Relaxed structures from a DFT study of perovskite SrHfO3 with 1 Sr for Hf and 1 O vacancy in 8 formula units; lowest arrangement found, stress-free

They can include metastable forms, forms that only their symmetry keeps from distorting, and reference structures, such as a clean host or a free molecule. Many lattices were held, and may come from another functional. Learned potentials proposed many of the starting structures, and made any amorphous part.

A crystal, started in the perovskite structure (7 Hf, 23 O and 9 Sr atoms), relaxed in PBEsol with the lattice free:
39
Lattice="8.2148 -0.0458 0.0152 -0.0457 8.1551 0.0091 0.0151 0.009 8.2635" pbc="T T T"
Sr 8.022 4.334 0.026
Sr 8.105 0.086 0.057
Sr 4.156 0.209 0.138
O 5.772 5.79 0.064
O 2.572 6.529 0.177
O 1.803 4.111 1.729
O 8.154 6.378 1.707
O 4.136 2.339 1.828
O 5.909 -0.002 1.924
Hf 6.192 2.079 2.041
Hf 2.074 2.075 2.064
Hf 6.115 6.082 2.06
Hf 2.051 6.176 2.085
O 0.024 1.801 2.201
O 6.471 4.072 2.346
O 2.385 0.08 2.464
O 4.093 5.869 2.533
Sr 8.164 8.07 3.935
O 1.415 6.076 4.003
Sr 4.359 8.018 4.004
O 5.982 1.814 4.114
Sr 4.285 3.944 4.144
Sr 0.043 4.125 4.091
O 6.4 6.364 4.147
O 2.168 2.392 4.166
O 4.191 5.556 5.894
O 0.072 1.483 5.993
O 6.549 3.984 5.971
Hf 6.199 1.979 6.186
Hf 1.992 2.245 6.249
Hf 6.108 6.098 6.214
Sr 2.028 6.336 6.199
O 4.071 2.224 6.353
O 5.642 8.114 6.378
O 1.626 4.052 6.636
O 8.006 6.396 6.788
O 1.99 1.585 8.223
O 6.444 2.136 8.246
Sr 3.874 4.292 8.201

A crystal, started in the perovskite structure (7 Hf, 23 O and 9 Sr atoms), relaxed in r2SCAN+rVV10 with the lattice free:
39
Lattice="8.2256 -0.0342 0.0134 -0.0343 8.1523 0.0131 0.0133 0.0131 8.2745" pbc="T T T"
Sr 8.051 4.333 0.023
Sr 8.108 0.092 0.06
Sr 4.173 0.185 0.144
O 5.788 5.833 0.065
O 2.573 6.506 0.178
O 1.822 4.101 1.742
O 8.177 6.375 1.716
O 4.141 2.33 1.849
O 5.933 0.01 1.94
Hf 6.199 2.089 2.049
Hf 2.075 2.067 2.063
Hf 6.134 6.091 2.07
Hf 2.058 6.169 2.088
O 0.024 1.811 2.201
O 6.475 4.081 2.335
O 2.375 0.072 2.448
O 4.11 5.884 2.523
O 1.452 6.054 4.009
Sr 4.353 8.034 4.023
Sr 8.183 8.085 3.956
O 6.002 1.841 4.126
Sr 4.263 3.962 4.145
Sr 0.04 4.121 4.112
O 2.174 2.344 4.175
O 6.427 6.357 4.153
O 4.205 5.605 5.885
O 0.07 1.502 6.014
O 6.553 4.002 6.006
Hf 6.202 1.995 6.199
Hf 6.127 6.11 6.223
Sr 2.042 6.379 6.206
Hf 1.997 2.248 6.258
O 4.077 2.235 6.359
O 5.672 8.131 6.384
O 1.642 4.062 6.614
O 8.025 6.42 6.773
O 1.995 1.595 8.233
Sr 3.9 4.289 8.211
O 6.433 2.152 8.262

A crystal, started in the perovskite structure (7 Hf, 23 O and 9 Sr atoms), relaxed in LDA with the lattice free:
39
Lattice="8.1384 -0.0472 0.0158 -0.047 8.0786 0.0111 0.0157 0.011 8.1916" pbc="T T T"
Sr 7.945 4.292 0.032
Sr 8.023 0.091 0.057
Sr 4.114 0.221 0.135
O 5.716 5.714 0.064
O 2.562 6.47 0.175
O 1.767 4.076 1.703
O 8.078 6.33 1.69
O 4.098 2.34 1.79
O 5.84 -0.003 1.902
Hf 2.055 2.058 2.044
Hf 6.133 2.06 2.025
Hf 6.055 6.022 2.044
Hf 2.03 6.119 2.068
O 0.024 1.771 2.188
O 6.427 4.032 2.349
O 2.383 0.08 2.447
O 4.051 5.797 2.522
Sr 8.087 7.991 3.902
O 1.389 6.024 3.972
Sr 4.316 7.923 3.983
O 5.913 1.781 4.078
O 2.156 2.381 4.127
Sr 4.259 3.896 4.111
Sr 0.056 4.079 4.062
O 6.337 6.314 4.115
O 4.144 5.494 5.842
O 0.072 1.46 5.931
O 6.493 3.948 5.905
Hf 6.145 1.958 6.133
Sr 2.011 6.3 6.145
Hf 1.974 2.227 6.192
Hf 6.051 6.035 6.165
O 4.036 2.212 6.31
O 5.579 8.036 6.337
O 1.604 4.027 6.575
O 7.934 6.335 6.745
Sr 3.823 4.253 8.126
O 1.965 1.568 8.151
O 6.403 2.125 8.174
